Relaxed structures: R-3 MnTiO3(01-12) on F-43m AlAs(110)

3 cells of MnTiO3(01-12) on 4 of AlAs(110), with [01-1-1] along [001]; the film is strained by +4.5% and +1.9% in the plane and −2.6% along its normal. The learned potential PET-MAD placed the film on the substrate, for up to three pairs of terminations. DFT then relaxed up to 6 Å on each side of the interface, with the rest of the substrate held and the rest of the film rigid, and the same atoms of each slab alone.

The interface (36 Al, 36 As, 30 Mn, 90 O and 30 Ti atoms), relaxed in r2SCAN+rVV10:
222
Lattice="0 5.6672 0 -16.0292 0 0 0 0 50.4" pbc="T T F"
As -14.03 4.08 7.693
As -10.022 4.08 7.693
As -6.015 4.08 7.693
As -2.008 4.08 7.693
Al -12.025 5.238 8.372
Al -8.018 5.238 8.372
Al -4.011 5.238 8.372
Al -0.003 5.238 8.372
Al -14.025 2.849 9.815
Al -10.018 2.849 9.815
Al -6.01 2.849 9.815
Al -2.003 2.849 9.815
As -12.023 1.425 9.928
As -8.015 1.425 9.928
As -4.008 1.425 9.928
As -0.001 1.425 9.928
As -14.025 4.222 11.891
As -10.017 4.222 11.891
As -6.01 4.222 11.891
As -2.003 4.222 11.891
Al -12.02 5.653 11.931
Al -8.013 5.653 11.931
Al -4.006 5.653 11.931
Al 0.002 5.653 11.931
As -12.022 1.417 13.914
As -8.015 1.417 13.914
As -4.007 1.417 13.914
As 0 1.417 13.914
Al -14.026 2.834 13.914
Al -10.018 2.834 13.914
Al -6.011 2.834 13.914
Al -2.004 2.834 13.914
Al -12.022 0 15.917
Al -8.015 0 15.917
Al -4.007 0 15.917
Al 0 0 15.917
As -14.026 4.25 15.917
As -10.018 4.25 15.917
As -6.011 4.25 15.917
As -2.004 4.25 15.917
As -12.022 1.417 17.921
As -8.015 1.417 17.921
As -4.007 1.417 17.921
As 0 1.417 17.921
Al -14.026 2.834 17.921
Al -10.018 2.834 17.921
Al -6.011 2.834 17.921
Al -2.004 2.834 17.921
Al -4.004 5.623 19.844
As -13.999 4.236 19.95
As -1.995 4.239 19.91
As -6.032 4.259 19.889
Al -16.004 5.641 19.885
Al -8.044 5.663 19.922
Al -12.008 0.021 19.953
As -10.021 4.222 19.964
As -4.039 1.436 21.793
As 0.001 1.423 21.832
Al -6.051 2.816 21.856
Al -2.003 2.787 21.889
As -11.993 1.446 21.971
As -7.993 1.366 21.957
Al -14.029 2.836 21.991
Al -9.959 2.842 22.027
Al -4.055 5.231 23.255
Al -0.175 5.656 23.774
As -2.086 4.124 23.922
Al -12.032 5.594 23.902
Al -7.78 5.591 23.945
As -5.914 3.954 23.992
As -14.142 4.305 23.952
As -9.918 4.262 24.033
O -0.639 1.126 25.038
O -7.385 0.848 25.435
O -12.124 0.911 25.359
Mn -3.365 3.749 26.203
Mn -14.052 3.905 26.418
Mn -8.962 3.958 26.355
Ti -6.261 1.824 26.457
Ti -11.368 1.732 26.711
Ti -0.539 1.688 26.677
O -1.411 3.261 26.739
O -12.11 3.369 26.702
O -7.029 3.382 26.674
O -4.683 5.272 26.937
O -4.389 2.169 27.021
O -10.126 5.565 27.121
O -15.44 5.5 27.154
O -14.881 2.309 27.331
O -9.626 2.349 27.363
Ti -3.653 0.703 27.977
Ti -8.875 0.828 28.122
O -1.726 0.988 28.099
Mn -6.214 4.558 28.102
Ti -14.234 0.771 28.183
O -6.921 1.126 28.17
Mn -0.916 4.526 28.176
Mn -11.541 4.551 28.203
O -12.322 1.137 28.279
O -2.954 4.473 28.576
O -13.588 4.566 28.608
O -8.256 4.607 28.592
O -4.339 0.735 29.697
O -15.05 0.759 29.817
O -9.644 0.781 29.798
O -10.705 3.683 29.889
O -5.388 3.67 29.855
O -0.028 3.66 29.878
Mn -6.254 1.59 30.114
Mn -1.008 1.563 30.099
Mn -11.598 1.571 30.177
Ti -3.624 4.36 30.229
Ti -14.311 4.353 30.276
Ti -8.941 4.388 30.257
O -2.548 2.943 30.868
O -13.235 2.954 30.877
O -7.888 2.966 30.865
O -12.668 5.527 31.024
O -7.31 5.535 31.017
O -1.982 5.521 30.992
Mn -14.338 1.389 31.72
Mn -8.995 1.389 31.72
Mn -3.652 1.389 31.72
Ti -11.624 4.138 31.672
Ti -6.281 4.138 31.672
Ti -0.938 4.138 31.672
O -15.218 4.91 31.99
O -9.874 4.91 31.99
O -4.531 4.91 31.99
O -10.917 2.18 32.132
O -5.573 2.18 32.132
O -0.23 2.18 32.132
O -12.356 3.988 33.416
O -7.013 3.988 33.416
O -1.67 3.988 33.416
O -13.402 1.257 33.558
O -8.059 1.257 33.558
O -2.716 1.257 33.558
Mn -14.28 4.776 33.829
Mn -8.937 4.776 33.829
Mn -3.594 4.776 33.829
Ti -11.651 2.029 33.876
Ti -6.308 2.029 33.876
Ti -0.965 2.029 33.876
O -15.955 0.622 34.544
O -10.612 0.622 34.544
O -5.269 0.622 34.544
O -15.337 3.15 34.657
O -9.994 3.15 34.657
O -4.651 3.15 34.657
Ti -14.295 1.744 35.325
Ti -8.952 1.744 35.325
Ti -3.609 1.744 35.325
Mn -11.666 4.663 35.373
Mn -6.323 4.663 35.373
Mn -0.98 4.663 35.373
O -12.546 2.516 35.644
O -7.203 2.516 35.644
O -1.86 2.516 35.644
O -13.588 5.453 35.785
O -8.245 5.453 35.785
O -2.902 5.453 35.785
O -15.027 1.594 37.07
O -9.684 1.594 37.07
O -4.341 1.594 37.07
O -10.731 4.53 37.211
O -5.388 4.53 37.211
O -0.045 4.53 37.211
Mn -11.608 2.381 37.482
Mn -6.265 2.381 37.482
Mn -0.922 2.381 37.482
Ti -14.323 5.303 37.529
Ti -8.98 5.303 37.529
Ti -3.637 5.303 37.529
O -13.284 3.895 38.197
O -7.94 3.895 38.197
O -2.597 3.895 38.197
O -12.665 0.756 38.31
O -7.322 0.756 38.31
O -1.979 0.756 38.31
Mn -14.331 2.225 38.924
Mn -8.988 2.225 38.924
Mn -3.645 2.225 38.924
Ti -11.634 5.037 38.954
Ti -6.291 5.037 38.954
Ti -0.948 5.037 38.954
O -15.227 0.131 39.294
O -9.884 0.131 39.294
O -4.541 0.131 39.294
O -10.893 3.006 39.387
O -5.55 3.006 39.387
O -0.207 3.006 39.387
O -12.36 4.89 40.634
O -7.017 4.89 40.634
O -1.674 4.89 40.634
O -13.363 2.206 40.671
O -8.019 2.206 40.671
O -2.676 2.206 40.671
Mn -14.34 5.519 41.116
Mn -8.997 5.519 41.116
Mn -3.654 5.519 41.116
Ti -11.476 2.905 41.162
Ti -6.133 2.905 41.162
Ti -0.79 2.905 41.162
O -15.96 1.405 41.849
O -10.617 1.405 41.849
O -5.273 1.405 41.849
O -15.432 4 41.953
O -10.089 4 41.953
O -4.746 4 41.953
Ti -14.049 2.416 42.34
Ti -8.705 2.416 42.34
Ti -3.362 2.416 42.34
Mn -11.791 5.443 42.464
Mn -6.447 5.443 42.464
Mn -1.105 5.443 42.464
O -13.511 0.752 42.827
O -8.168 0.752 42.827
O -2.825 0.752 42.827
O -12.636 3.463 42.789
O -7.293 3.463 42.789
O -1.95 3.463 42.789

The strained slab of R-3 MnTiO3(01-12) alone (30 Mn, 90 O and 30 Ti atoms), relaxed in r2SCAN+rVV10:
150
Lattice="0 5.6672 0 -16.0292 0 0 0 0 30.24" pbc="T T F"
O -12.358 2.961 6.803
O -7.014 2.962 6.803
O -1.672 2.962 6.804
O -13.292 0.258 6.877
O -7.948 0.258 6.877
O -2.605 0.259 6.878
Mn -14.116 3.907 7.148
Mn -8.772 3.908 7.148
Mn -3.43 3.909 7.148
Ti -11.855 1.281 7.337
Ti -6.512 1.282 7.337
Ti -1.169 1.282 7.337
O -15.866 5.431 7.687
O -10.523 5.431 7.687
O -5.18 5.431 7.687
O -15.288 2.298 7.837
O -9.945 2.298 7.837
O -4.602 2.299 7.838
Ti -14.424 0.8 8.503
Ti -9.081 0.8 8.503
Ti -3.738 0.801 8.503
Mn -11.576 3.89 8.56
Mn -6.233 3.891 8.56
Mn -0.891 3.891 8.56
O -12.589 1.5 9.002
O -7.246 1.501 9.002
O -1.903 1.501 9.002
O -13.578 4.501 9.065
O -8.235 4.502 9.065
O -2.892 4.502 9.065
O -15.021 0.686 10.284
O -9.678 0.686 10.284
O -4.335 0.686 10.284
O -10.687 3.62 10.411
O -5.344 3.62 10.411
O -0.001 3.62 10.411
Mn -11.607 1.471 10.773
Mn -6.264 1.471 10.773
Mn -0.921 1.471 10.774
Ti -14.298 4.369 10.766
Ti -8.955 4.369 10.766
Ti -3.612 4.369 10.766
O -13.246 2.973 11.442
O -7.903 2.974 11.442
O -2.56 2.974 11.442
O -12.664 5.505 11.549
O -7.32 5.505 11.549
O -1.977 5.505 11.549
Mn -14.33 1.359 12.228
Mn -8.987 1.359 12.228
Mn -3.644 1.359 12.228
Ti -11.616 4.107 12.181
Ti -6.273 4.107 12.181
Ti -0.929 4.107 12.181
O -15.209 4.879 12.499
O -9.866 4.879 12.499
O -4.523 4.879 12.499
O -10.908 2.149 12.64
O -5.565 2.149 12.64
O -0.222 2.149 12.64
O -12.348 3.957 13.925
O -7.005 3.957 13.925
O -1.661 3.957 13.925
O -13.394 1.227 14.067
O -8.051 1.227 14.067
O -2.708 1.227 14.067
Mn -14.272 4.745 14.338
Mn -8.929 4.745 14.338
Mn -3.586 4.745 14.338
Ti -11.643 1.999 14.384
Ti -6.3 1.999 14.384
Ti -0.957 1.999 14.384
O -15.947 0.592 15.053
O -10.604 0.592 15.053
O -5.261 0.592 15.053
O -15.329 3.119 15.165
O -9.986 3.119 15.165
O -4.643 3.119 15.165
Ti -14.287 1.713 15.834
Ti -8.944 1.713 15.834
Ti -3.601 1.713 15.834
Mn -11.658 4.632 15.882
Mn -6.315 4.632 15.882
Mn -0.972 4.632 15.882
O -12.538 2.485 16.152
O -7.195 2.485 16.152
O -1.852 2.485 16.152
O -13.58 5.423 16.294
O -8.237 5.423 16.294
O -2.894 5.423 16.294
O -15.019 1.563 17.578
O -9.676 1.563 17.578
O -4.333 1.563 17.578
O -10.723 4.5 17.72
O -5.38 4.5 17.72
O -0.037 4.5 17.72
Mn -11.6 2.351 17.991
Mn -6.257 2.351 17.991
Mn -0.914 2.351 17.991
Ti -14.315 5.272 18.038
Ti -8.972 5.272 18.038
Ti -3.628 5.272 18.038
O -13.275 3.865 18.706
O -7.932 3.865 18.706
O -2.589 3.865 18.706
O -12.657 0.725 18.819
O -7.314 0.725 18.819
O -1.971 0.725 18.819
Mn -14.323 2.194 19.433
Mn -8.98 2.194 19.433
Mn -3.637 2.194 19.433
Ti -11.626 5.006 19.463
Ti -6.283 5.006 19.463
Ti -0.94 5.006 19.463
O -15.219 0.1 19.803
O -9.876 0.1 19.803
O -4.533 0.1 19.803
O -10.885 2.975 19.896
O -5.542 2.975 19.896
O -0.199 2.975 19.896
O -12.352 4.86 21.143
O -7.009 4.86 21.143
O -1.666 4.86 21.143
O -13.354 2.176 21.18
O -8.011 2.176 21.18
O -2.668 2.176 21.18
Mn -14.332 5.489 21.625
Mn -8.988 5.489 21.625
Mn -3.645 5.489 21.625
Ti -11.468 2.874 21.671
Ti -6.125 2.874 21.671
Ti -0.782 2.874 21.671
O -15.952 1.374 22.358
O -10.608 1.374 22.358
O -5.265 1.374 22.358
O -15.424 3.97 22.462
O -10.081 3.97 22.462
O -4.738 3.97 22.462
Ti -14.04 2.385 22.849
Ti -8.697 2.385 22.849
Ti -3.354 2.385 22.849
Mn -11.783 5.412 22.972
Mn -6.439 5.412 22.972
Mn -1.096 5.412 22.972
O -13.503 0.721 23.335
O -8.16 0.721 23.335
O -2.817 0.721 23.335
O -12.628 3.433 23.298
O -7.285 3.433 23.298
O -1.942 3.433 23.298
